Relaxed structures from a DFT study of an adlayer of N(CH3)3 on Al-terminated Ni2Al3(10-11)

They can include metastable forms and reference structures, such as a clean host or a free molecule. Learned potentials proposed many of the starting structures, and made any amorphous part.

A slab (Al60C12H36N4Ni30), relaxed in rev-vdW-DF2 with the first 50 atoms held:
142
Lattice="11.7163 0 0 -5.5533 10.3166 0 0 0 25" pbc="T T F"
Al 5.361 1.13 6
Al 1.908 3.193 6
Al -1.546 5.256 6
Al 6.716 7.32 6
Al 3.262 9.383 6
Al 2.685 0.572 6.107
Al 8.154 1.882 6.054
Al -0.769 2.635 6.107
Al 4.7 3.946 6.054
Al 7.493 4.698 6.107
Al 1.246 6.009 6.054
Al 4.039 6.762 6.107
Al -2.208 8.072 6.054
Al 0.585 8.825 6.107
Al 6.055 10.136 6.054
Ni 9.837 0.777 7.418
Ni 6.383 2.841 7.418
Ni 2.929 4.904 7.418
Ni -0.524 6.967 7.418
Ni -3.978 9.031 7.418
Ni 7.162 0.221 7.528
Ni 3.708 2.284 7.528
Ni 0.254 4.348 7.528
Ni -3.2 6.411 7.528
Ni 5.063 8.474 7.528
Al 2.598 0.427 8.839
Al -0.856 2.49 8.839
Al 7.407 4.553 8.839
Al 3.953 6.617 8.839
Al 0.499 8.68 8.839
Al 5.391 1.179 8.892
Al 8.184 1.932 8.946
Al 1.937 3.243 8.892
Al 4.73 3.995 8.946
Al -1.517 5.306 8.892
Al 1.276 6.059 8.946
Al 6.746 7.369 8.892
Al -2.178 8.122 8.946
Al 3.292 9.433 8.892
Al 6.085 10.185 8.946
Ni 7.074 0.074 10.257
Ni 3.62 2.138 10.257
Ni 0.166 4.201 10.257
Ni -3.287 6.264 10.257
Ni 4.975 8.328 10.257
Ni 0.945 1.582 10.366
Ni 9.207 3.645 10.366
Ni 5.753 5.708 10.366
Ni 2.299 7.771 10.366
Ni -1.155 9.835 10.366
Al 1.198 5.942 11.615
Al -2.244 7.998 11.614
Al 2.627 0.46 11.741
Al 5.42 1.238 11.741
Al 8.107 1.802 11.658
Al -0.842 2.503 11.711
Al 1.953 3.3 11.739
Al 4.639 3.853 11.684
Al 7.412 4.57 11.709
Al 3.966 6.656 11.737
Al 6.788 7.412 11.736
Al 0.526 8.726 11.742
Al 3.33 9.486 11.74
Al 6.003 10.039 11.684
Al -1.496 5.341 11.783
Ni 0.846 1.385 13.2
Ni 9.102 3.467 13.183
Ni 5.629 5.528 13.194
Ni 2.147 7.585 13.21
Ni -1.248 9.614 13.211
Ni 9.92 0.858 13.308
Ni 6.416 2.953 13.307
Ni 3.022 4.958 13.288
Ni -0.474 7.051 13.263
Ni -3.975 9.136 13.287
Al 1.05 5.617 14.309
Al -2.458 7.713 14.307
Al 5.332 1.121 14.391
Al 7.995 1.618 14.429
Al -0.68 2.751 14.44
Al 2.015 3.1 14.386
Al 7.556 4.832 14.436
Al 6.589 7.366 14.381
Al 3.258 9.357 14.389
Al 2.741 0.564 14.509
Al -1.56 5.229 14.501
Al 4.011 6.816 14.498
Al 0.579 8.818 14.623
Al 4.632 3.809 14.673
Al 5.959 9.999 14.672
H 0.537 6.408 16.887
H 2.116 7.284 16.898
H -1.483 7.561 16.886
N 0.405 8.52 16.859
H -1.528 9.366 16.917
N 4.681 4.021 16.973
H 6.426 5.224 17.039
H -3.854 8.936 17.045
N 6.111 10.115 16.969
H 1.661 1.035 17.055
H 0.108 1.907 17.053
H 6.368 2.756 17.137
H 2.785 4.947 17.059
H 4.89 6.122 17.058
H 6.116 0.274 17.231
H 9.734 0.638 17.155
H 4.78 1.936 17.224
H 2.76 3.169 17.184
H 6.337 8.023 17.165
H 4.248 9.167 17.21
H 2.104 9.718 17.221
H -1.848 3.467 17.31
C 1.083 7.279 17.283
C -1.008 8.469 17.29
C 0.629 1.02 17.443
C 5.4 5.223 17.439
C 5.345 2.828 17.535
C 3.299 4.077 17.491
C 6.853 8.942 17.477
C 1.056 9.661 17.536
C 4.748 10.092 17.535
H 8.449 4.416 17.781
C 9.372 3.956 18.164
H 0.303 3.97 18.284
H 1.097 7.213 18.388
H -1.069 8.434 18.395
H 5.428 5.246 18.547
H 0.641 1.047 18.55
H 5.375 2.89 18.64
H 3.308 4.153 18.596
H -4.801 8.98 18.583
H 0.992 9.535 18.634
H 4.79 10.131 18.641
N -1.477 4.981 18.718
H 9.1 3.178 18.919
C -0.212 4.415 19.149
H -3.056 6.18 19.396
H 0.432 5.203 19.57
C -2.139 5.71 19.785
H -0.338 3.623 19.928
H -1.478 6.502 20.168
H -2.424 5.055 20.642

A slab (Al60C12H36N4Ni30), relaxed in rev-vdW-DF2 with the first 50 atoms held:
142
Lattice="11.7163 0 0 -5.5533 10.3166 0 0 0 25" pbc="T T F"
Al 5.361 1.13 6
Al 1.908 3.193 6
Al -1.546 5.256 6
Al 6.716 7.32 6
Al 3.262 9.383 6
Al 2.685 0.572 6.107
Al 8.154 1.882 6.054
Al -0.769 2.635 6.107
Al 4.7 3.946 6.054
Al 7.493 4.698 6.107
Al 1.246 6.009 6.054
Al 4.039 6.762 6.107
Al -2.208 8.072 6.054
Al 0.585 8.825 6.107
Al 6.055 10.136 6.054
Ni 9.837 0.777 7.418
Ni 6.383 2.841 7.418
Ni 2.929 4.904 7.418
Ni -0.524 6.967 7.418
Ni -3.978 9.031 7.418
Ni 7.162 0.221 7.528
Ni 3.708 2.284 7.528
Ni 0.254 4.348 7.528
Ni -3.2 6.411 7.528
Ni 5.063 8.474 7.528
Al 2.598 0.427 8.839
Al -0.856 2.49 8.839
Al 7.407 4.553 8.839
Al 3.953 6.617 8.839
Al 0.499 8.68 8.839
Al 5.391 1.179 8.892
Al 8.184 1.932 8.946
Al 1.937 3.243 8.892
Al 4.73 3.995 8.946
Al -1.517 5.306 8.892
Al 1.276 6.059 8.946
Al 6.746 7.369 8.892
Al -2.178 8.122 8.946
Al 3.292 9.433 8.892
Al 6.085 10.185 8.946
Ni 7.074 0.074 10.257
Ni 3.62 2.138 10.257
Ni 0.166 4.201 10.257
Ni -3.287 6.264 10.257
Ni 4.975 8.328 10.257
Ni 0.945 1.582 10.366
Ni 9.207 3.645 10.366
Ni 5.753 5.708 10.366
Ni 2.299 7.771 10.366
Ni -1.155 9.835 10.366
Al 8.107 1.815 11.63
Al 4.656 3.858 11.629
Al 1.191 5.934 11.621
Al -2.247 7.993 11.636
Al 2.615 0.436 11.707
Al -0.855 2.508 11.704
Al 1.963 3.29 11.723
Al 7.403 4.565 11.707
Al 0.514 8.682 11.711
Al 5.99 10.031 11.682
Al 5.405 1.207 11.814
Al -1.501 5.328 11.826
Al 3.983 6.672 11.754
Al 6.794 7.407 11.754
Al 3.301 9.495 11.753
Ni 0.848 1.412 13.152
Ni 9.07 3.476 13.24
Ni 2.965 4.962 13.216
Ni 5.587 5.531 13.221
Ni 2.218 7.535 13.239
Ni -1.235 9.633 13.219
Ni 9.95 0.838 13.287
Ni 6.458 2.9 13.281
Ni -0.513 7.066 13.287
Ni -3.991 9.156 13.29
Al 7.989 1.452 14.328
Al 1.007 5.653 14.319
Al 2.77 0.641 14.428
Al -0.714 2.772 14.412
Al 1.91 3.152 14.381
Al 4.522 3.602 14.352
Al 7.502 4.878 14.406
Al 6.447 7.45 14.396
Al -2.498 7.758 14.355
Al 0.74 8.928 14.417
Al 3.507 9.211 14.394
Al 5.377 1.089 14.599
Al -1.612 5.272 14.633
Al 3.921 6.562 14.714
Al 6.057 10.155 14.724
H 0.595 2.249 16.939
H 3.012 4.125 16.858
H 1.727 5.345 16.945
N 0.047 0.207 16.983
H 1.958 1.113 17.019
H 10.089 1.475 17.041
H 5.301 4.777 17.025
N 3.689 6.126 16.996
H 7.78 1.909 17.122
H -1.503 7.686 17.143
H 4.146 10.07 17.148
H 6.493 3.124 17.182
H 5.76 6.473 17.24
H 0.013 6.772 17.242
H 2.281 7.675 17.239
H -3.986 9.088 17.243
C 2.718 5.072 17.335
H 8.118 6.569 17.276
H 6.075 8.444 17.298
H 1.713 9.925 17.349
C 0.942 1.308 17.392
N -1.737 5.615 17.393
H 3.978 8.161 17.438
C 10.41 0.52 17.482
N 5.86 1.148 17.48
C 5.009 5.72 17.509
C 6.853 2.195 17.645
H -0.09 4.336 17.631
H 8.046 4.823 17.599
C 6.71 9.283 17.606
H 4.188 2.396 17.688
C -1.004 6.846 17.655
C 3.253 7.37 17.653
H -1.681 3.565 17.815
C 8.595 5.747 17.831
H 0.067 9.403 17.779
C 0.823 10.186 17.942
H 3.892 0.669 17.999
C -1.101 4.473 18.036
C 4.611 1.488 18.142
H 2.66 4.942 18.435
H 0.954 1.397 18.497
H 10.409 0.593 18.587
H 4.978 5.583 18.608
H 7.091 2.383 18.718
H -0.944 7.069 18.744
H 3.169 7.224 18.748
H -5.002 9.375 18.71
H -3.189 5.944 18.926
H 1.089 10.208 19.024
H -1.041 4.599 19.141
H 4.748 1.655 19.235

A slab (Al60C12H36N4Ni30), relaxed in rev-vdW-DF2 with the first 50 atoms held:
142
Lattice="11.7163 0 0 -5.5533 10.3166 0 0 0 25" pbc="T T F"
Al 5.361 1.13 6
Al 1.908 3.193 6
Al -1.546 5.256 6
Al 6.716 7.32 6
Al 3.262 9.383 6
Al 2.685 0.572 6.107
Al 8.154 1.882 6.054
Al -0.769 2.635 6.107
Al 4.7 3.946 6.054
Al 7.493 4.698 6.107
Al 1.246 6.009 6.054
Al 4.039 6.762 6.107
Al -2.208 8.072 6.054
Al 0.585 8.825 6.107
Al 6.055 10.136 6.054
Ni 9.837 0.777 7.418
Ni 6.383 2.841 7.418
Ni 2.929 4.904 7.418
Ni -0.524 6.967 7.418
Ni -3.978 9.031 7.418
Ni 7.162 0.221 7.528
Ni 3.708 2.284 7.528
Ni 0.254 4.348 7.528
Ni -3.2 6.411 7.528
Ni 5.063 8.474 7.528
Al 2.598 0.427 8.839
Al -0.856 2.49 8.839
Al 7.407 4.553 8.839
Al 3.953 6.617 8.839
Al 0.499 8.68 8.839
Al 5.391 1.179 8.892
Al 8.184 1.932 8.946
Al 1.937 3.243 8.892
Al 4.73 3.995 8.946
Al -1.517 5.306 8.892
Al 1.276 6.059 8.946
Al 6.746 7.369 8.892
Al -2.178 8.122 8.946
Al 3.292 9.433 8.892
Al 6.085 10.185 8.946
Ni 7.074 0.074 10.257
Ni 3.62 2.138 10.257
Ni 0.166 4.201 10.257
Ni -3.287 6.264 10.257
Ni 4.975 8.328 10.257
Ni 0.945 1.582 10.366
Ni 9.207 3.645 10.366
Ni 5.753 5.708 10.366
Ni 2.299 7.771 10.366
Ni -1.155 9.835 10.366
Al 8.113 1.804 11.62
Al 1.195 5.925 11.648
Al 6.007 10.063 11.62
Al 2.6 0.44 11.709
Al -0.827 2.536 11.74
Al 1.974 3.29 11.75
Al 4.646 3.843 11.684
Al 7.415 4.559 11.703
Al 3.959 6.616 11.689
Al -2.272 7.977 11.684
Al 0.497 8.689 11.693
Al 5.425 1.211 11.774
Al -1.494 5.36 11.751
Al 6.759 7.413 11.775
Al 3.314 9.47 11.78
Ni 0.794 1.399 13.216
Ni 9.119 3.427 13.208
Ni 5.645 5.51 13.209
Ni 2.195 7.598 13.18
Ni -1.281 9.645 13.21
Ni 9.892 0.868 13.262
Ni 6.39 2.953 13.301
Ni 3.011 4.991 13.284
Ni -0.486 7.078 13.281
Ni -3.882 9.087 13.305
Al 7.926 1.549 14.324
Al 5.863 9.767 14.321
Al 2.701 0.681 14.419
Al 1.884 3.193 14.407
Al 7.588 4.772 14.405
Al -1.528 5.23 14.408
Al 1.096 5.755 14.404
Al 4.132 6.903 14.394
Al 0.656 8.966 14.405
Al 5.284 1.156 14.459
Al 6.775 7.264 14.462
Al 3.248 9.373 14.494
Al -0.77 2.634 14.627
Al 4.56 3.771 14.652
Al -2.293 7.857 14.652
H 10.732 0.279 16.882
H 0.66 1.016 16.937
H 8.812 1.648 16.881
N -0.926 2.397 16.869
H 8.966 3.444 16.915
N 4.645 3.978 16.941
H 6.455 5.068 16.943
N -2.135 8.001 16.94
H 6.63 3.286 17.038
H 2.818 5.044 17.028
H 4.285 6.064 16.983
H -0.405 6.786 17.008
H -0.089 8.542 16.965
H -1.907 10.101 16.951
H -3.595 9.512 17.074
H 3.081 2.581 17.229
H 0.888 3.42 17.232
H -0.561 4.447 17.227
H -2.729 5.992 17.224
C -0.375 1.095 17.302
H 4.719 1.895 17.277
C 9.38 2.497 17.293
H 7.664 7.18 17.287
C 6.042 4.148 17.384
C 3.851 5.138 17.395
C -0.747 7.762 17.382
H 2.633 8.527 17.445
C -2.56 9.338 17.4
C -0.165 3.472 17.541
C 4.107 2.758 17.579
C -3.008 6.994 17.58
H 6.805 0.154 17.666
H -0.395 1.016 18.405
H 9.307 2.459 18.397
H 6.093 4.212 18.49
H 3.855 5.196 18.502
H -0.685 7.788 18.488
C 2.902 8.588 18.512
H -2.503 9.404 18.505
H -0.247 3.359 18.64
H 3.933 8.217 18.623
C 7.059 0.215 18.738
H 4.127 2.868 18.681
H -2.909 7.054 18.681
H 7.049 1.275 19.038
N 2.826 9.969 18.963
H 2.225 7.912 19.091
H 0.711 10.006 19.32
C 3.234 10.101 20.349
H 4.257 9.716 20.476
H 8.774 0.844 20.645
H 2.567 9.541 21.048

A slab (Al60C12H36N4Ni30), relaxed in rev-vdW-DF2 with the first 50 atoms held:
142
Lattice="11.7163 0 0 -5.5533 10.3166 0 0 0 25" pbc="T T F"
Al 5.361 1.13 6
Al 1.908 3.193 6
Al -1.546 5.256 6
Al 6.716 7.32 6
Al 3.262 9.383 6
Al 2.685 0.572 6.107
Al 8.154 1.882 6.054
Al -0.769 2.635 6.107
Al 4.7 3.946 6.054
Al 7.493 4.698 6.107
Al 1.246 6.009 6.054
Al 4.039 6.762 6.107
Al -2.208 8.072 6.054
Al 0.585 8.825 6.107
Al 6.055 10.136 6.054
Ni 9.837 0.777 7.418
Ni 6.383 2.841 7.418
Ni 2.929 4.904 7.418
Ni -0.524 6.967 7.418
Ni -3.978 9.031 7.418
Ni 7.162 0.221 7.528
Ni 3.708 2.284 7.528
Ni 0.254 4.348 7.528
Ni -3.2 6.411 7.528
Ni 5.063 8.474 7.528
Al 2.598 0.427 8.839
Al -0.856 2.49 8.839
Al 7.407 4.553 8.839
Al 3.953 6.617 8.839
Al 0.499 8.68 8.839
Al 5.391 1.179 8.892
Al 8.184 1.932 8.946
Al 1.937 3.243 8.892
Al 4.73 3.995 8.946
Al -1.517 5.306 8.892
Al 1.276 6.059 8.946
Al 6.746 7.369 8.892
Al -2.178 8.122 8.946
Al 3.292 9.433 8.892
Al 6.085 10.185 8.946
Ni 7.074 0.074 10.257
Ni 3.62 2.138 10.257
Ni 0.166 4.201 10.257
Ni -3.287 6.264 10.257
Ni 4.975 8.328 10.257
Ni 0.945 1.582 10.366
Ni 9.207 3.645 10.366
Ni 5.753 5.708 10.366
Ni 2.299 7.771 10.366
Ni -1.155 9.835 10.366
Al 8.101 1.814 11.626
Al 4.654 3.872 11.611
Al 1.205 5.934 11.609
Al -2.243 7.992 11.63
Al 2.603 0.425 11.698
Al -0.857 2.498 11.703
Al 7.43 4.596 11.744
Al 6.784 7.422 11.74
Al 0.525 8.72 11.742
Al 3.319 9.491 11.74
Al 5.996 10.039 11.683
Al 5.399 1.226 11.776
Al 1.952 3.268 11.776
Al -1.479 5.337 11.773
Al 3.984 6.668 11.753
Ni 0.828 1.386 13.218
Ni 9.052 3.456 13.242
Ni 2.967 4.966 13.229
Ni 5.638 5.486 13.222
Ni 2.159 7.564 13.219
Ni -1.245 9.61 13.241
Ni 9.934 0.839 13.28
Ni 6.447 2.919 13.257
Ni -0.487 7.063 13.258
Ni -3.97 9.146 13.287
Al 7.972 1.485 14.328
Al 4.486 3.574 14.319
Al 1.02 5.646 14.314
Al -2.464 7.732 14.342
Al 2.778 0.677 14.4
Al -0.724 2.76 14.412
Al 6.596 7.346 14.391
Al 3.35 9.284 14.39
Al 5.384 1.075 14.472
Al 1.886 3.163 14.488
Al -1.607 5.251 14.466
Al 4.017 6.724 14.53
Al 7.468 4.731 14.615
Al 0.634 8.825 14.611
Al 5.959 9.979 14.672
H 7.43 2.369 16.825
H 0.573 6.467 16.85
H -1.434 7.735 16.842
H 9.013 3.215 16.921
H 5.406 3.593 16.882
N 7.328 4.478 16.876
H 2.172 7.277 16.94
N 0.503 8.579 16.867
N 6.037 10.149 16.934
H 1.691 0.922 17.011
H 9.773 0.894 16.996
H -0.467 1.919 17.009
H 5.415 5.385 16.975
H -3.698 9.448 17.033
H -1.376 9.527 16.962
H 7.606 6.545 17.226
H 6.043 8.055 17.23
H 4.436 8.792 17.218
H 2.245 9.727 17.206
H 6.27 0.325 17.264
C 7.973 3.213 17.28
C 5.918 4.467 17.318
H -2.623 5.571 17.263
C 1.128 7.31 17.291
C -0.909 8.59 17.299
C 10.796 0.991 17.388
H 2.172 4.18 17.379
C -4.285 10.301 17.402
C 1.2 9.694 17.544
C 8.032 5.588 17.554
C 5.471 8.934 17.556
H -0.183 4.359 17.796
H 7.956 3.104 18.383
C 2.344 3.899 18.43
H 5.862 4.401 18.422
H 1.103 7.218 18.394
H -0.977 8.511 18.401
H 1.301 0.014 18.508
H 10.779 1.033 18.495
H 3.193 3.199 18.456
H 1.157 9.554 18.642
H 7.937 5.48 18.652
H 5.509 9.025 18.66
C -0.013 4.103 18.855
N 1.159 3.254 18.972
H 2.629 4.817 19.002
H -0.901 3.569 19.229
H 0.084 5.051 19.438
C 1.369 2.815 20.339
H 2.228 2.128 20.383
H 0.478 2.281 20.704
H 1.571 3.663 21.037

A slab (Al60C12H36N4Ni30), relaxed in rev-vdW-DF2 with the first 50 atoms held:
142
Lattice="11.7163 0 0 -5.5533 10.3166 0 0 0 25" pbc="T T F"
Al 5.361 1.13 6
Al 1.908 3.193 6
Al -1.546 5.256 6
Al 6.716 7.32 6
Al 3.262 9.383 6
Al 2.685 0.572 6.107
Al 8.154 1.882 6.054
Al -0.769 2.635 6.107
Al 4.7 3.946 6.054
Al 7.493 4.698 6.107
Al 1.246 6.009 6.054
Al 4.039 6.762 6.107
Al -2.208 8.072 6.054
Al 0.585 8.825 6.107
Al 6.055 10.136 6.054
Ni 9.837 0.777 7.418
Ni 6.383 2.841 7.418
Ni 2.929 4.904 7.418
Ni -0.524 6.967 7.418
Ni -3.978 9.031 7.418
Ni 7.162 0.221 7.528
Ni 3.708 2.284 7.528
Ni 0.254 4.348 7.528
Ni -3.2 6.411 7.528
Ni 5.063 8.474 7.528
Al 2.598 0.427 8.839
Al -0.856 2.49 8.839
Al 7.407 4.553 8.839
Al 3.953 6.617 8.839
Al 0.499 8.68 8.839
Al 5.391 1.179 8.892
Al 8.184 1.932 8.946
Al 1.937 3.243 8.892
Al 4.73 3.995 8.946
Al -1.517 5.306 8.892
Al 1.276 6.059 8.946
Al 6.746 7.369 8.892
Al -2.178 8.122 8.946
Al 3.292 9.433 8.892
Al 6.085 10.185 8.946
Ni 7.074 0.074 10.257
Ni 3.62 2.138 10.257
Ni 0.166 4.201 10.257
Ni -3.287 6.264 10.257
Ni 4.975 8.328 10.257
Ni 0.945 1.582 10.366
Ni 9.207 3.645 10.366
Ni 5.753 5.708 10.366
Ni 2.299 7.771 10.366
Ni -1.155 9.835 10.366
Al 4.654 3.876 11.611
Al 1.211 5.93 11.622
Al 2.611 0.435 11.702
Al 8.092 1.79 11.685
Al -0.852 2.505 11.706
Al 7.419 4.587 11.732
Al -1.475 5.348 11.746
Al 3.98 6.664 11.741
Al 6.781 7.42 11.745
Al -2.264 7.975 11.684
Al 0.515 8.694 11.715
Al 3.315 9.489 11.748
Al 6.005 10.055 11.65
Al 5.407 1.228 11.756
Al 1.959 3.277 11.784
Ni 0.842 1.403 13.179
Ni 9.086 3.463 13.201
Ni 5.601 5.521 13.205
Ni 2.211 7.551 13.215
Ni -1.257 9.636 13.207
Ni 9.869 0.886 13.299
Ni 6.478 2.892 13.298
Ni 2.978 4.992 13.263
Ni -0.519 7.081 13.3
Ni -3.899 9.117 13.287
Al 4.5 3.56 14.301
Al 1.007 5.667 14.329
Al 2.779 0.703 14.422
Al 5.444 1.056 14.421
Al -0.706 2.757 14.431
Al -1.651 5.296 14.402
Al 6.714 7.296 14.398
Al 0.669 8.867 14.443
Al 3.265 9.358 14.403
Al 5.9 9.872 14.412
Al 1.885 3.174 14.505
Al 7.474 4.763 14.48
Al 4.045 6.748 14.628
Al 8.086 1.72 14.671
Al -2.336 7.921 14.661
H 3.826 4.328 16.841
H 5.487 5.036 16.871
H 1.928 5.718 16.891
N 3.917 6.442 16.866
N -2.283 8.122 16.945
N 8.191 1.92 16.97
H 9.903 3.172 17.017
H 8.341 4.027 17.017
H 2.101 7.507 16.989
H -4.293 8.778 17.016
H -0.75 9.574 16.969
H -3.081 10.082 16.994
H 9.932 0.731 17.119
H 6.264 2.78 17.094
H -0.192 7.878 17.086
H 6.304 1.005 17.231
H 8.19 6.434 17.214
H 4.379 8.476 17.224
H 2.834 10.154 17.223
C 4.459 5.125 17.259
H -1.779 6.093 17.26
C 2.515 6.543 17.323
H 5.768 7.367 17.257
C 8.876 3.15 17.415
C -0.963 8.591 17.413
C -3.309 9.083 17.399
C 8.911 0.757 17.526
C 6.82 1.933 17.519
H 1.056 2.306 17.488
C 4.715 7.483 17.548
C -2.555 6.809 17.568
H 3.416 1.93 17.738
H 4.46 5.027 18.361
H 2.465 6.467 18.426
H 8.901 3.195 18.522
H -0.949 8.666 18.518
H -3.327 9.131 18.505
H 8.949 0.823 18.631
H 6.851 2.018 18.623
C 0.981 2.535 18.563
H 4.613 7.377 18.645
H 0.178 3.276 18.697
H -2.556 6.908 18.671
C 3.338 2.162 18.814
N 2.24 3.085 19.041
H 0.69 1.603 19.108
H 4.285 2.619 19.143
H 3.211 1.203 19.374
C 2.155 3.475 20.437
H 1.347 4.211 20.57
H 3.102 3.936 20.757
H 1.947 2.611 21.112

A slab (Al60Ni30), relaxed in rev-vdW-DF2 with the first 50 atoms held:
90
Lattice="11.7163 0 0 -5.5533 10.3166 0 0 0 25" pbc="T T F"
Al 5.361 1.13 6
Al 1.908 3.193 6
Al -1.546 5.256 6
Al 6.716 7.32 6
Al 3.262 9.383 6
Al 2.685 0.572 6.107
Al 8.154 1.882 6.054
Al -0.769 2.635 6.107
Al 4.7 3.946 6.054
Al 7.493 4.698 6.107
Al 1.246 6.009 6.054
Al 4.039 6.762 6.107
Al -2.208 8.072 6.054
Al 0.585 8.825 6.107
Al 6.055 10.136 6.054
Ni 9.837 0.777 7.418
Ni 6.383 2.841 7.418
Ni 2.929 4.904 7.418
Ni -0.524 6.967 7.418
Ni -3.978 9.031 7.418
Ni 7.162 0.221 7.528
Ni 3.708 2.284 7.528
Ni 0.254 4.348 7.528
Ni -3.2 6.411 7.528
Ni 5.063 8.474 7.528
Al 2.598 0.427 8.839
Al -0.856 2.49 8.839
Al 7.407 4.553 8.839
Al 3.953 6.617 8.839
Al 0.499 8.68 8.839
Al 5.391 1.179 8.892
Al 8.184 1.932 8.946
Al 1.937 3.243 8.892
Al 4.73 3.995 8.946
Al -1.517 5.306 8.892
Al 1.276 6.059 8.946
Al 6.746 7.369 8.892
Al -2.178 8.122 8.946
Al 3.292 9.433 8.892
Al 6.085 10.185 8.946
Ni 7.074 0.074 10.257
Ni 3.62 2.138 10.257
Ni 0.166 4.201 10.257
Ni -3.287 6.264 10.257
Ni 4.975 8.328 10.257
Ni 0.945 1.582 10.366
Ni 9.207 3.645 10.366
Ni 5.753 5.708 10.366
Ni 2.299 7.771 10.366
Ni -1.155 9.835 10.366
Al 8.104 1.798 11.64
Al 4.65 3.86 11.64
Al 1.196 5.924 11.641
Al -2.258 7.988 11.641
Al 6.004 10.051 11.64
Al 2.611 0.448 11.714
Al -0.844 2.511 11.715
Al 7.419 4.574 11.715
Al 3.965 6.638 11.714
Al 0.511 8.7 11.714
Al 5.414 1.218 11.771
Al 1.96 3.282 11.769
Al -1.494 5.345 11.77
Al 6.769 7.408 11.769
Al 3.315 9.471 11.771
Ni 0.831 1.392 13.203
Ni 9.093 3.455 13.206
Ni 5.64 5.519 13.203
Ni 2.187 7.582 13.204
Ni -1.268 9.646 13.204
Ni 9.884 0.856 13.269
Ni 6.431 2.919 13.269
Ni 2.976 4.982 13.267
Ni -0.477 7.046 13.27
Ni -3.932 9.109 13.267
Al 7.982 1.593 14.415
Al 4.53 3.661 14.416
Al 1.076 5.723 14.416
Al -2.379 7.786 14.416
Al 5.885 9.851 14.416
Al 2.721 0.635 14.47
Al 5.345 1.105 14.475
Al -0.73 2.699 14.47
Al 1.893 3.168 14.475
Al 7.531 4.763 14.47
Al -1.561 5.232 14.475
Al 4.078 6.824 14.47
Al 6.7 7.295 14.475
Al 0.624 8.89 14.47
Al 3.248 9.357 14.475
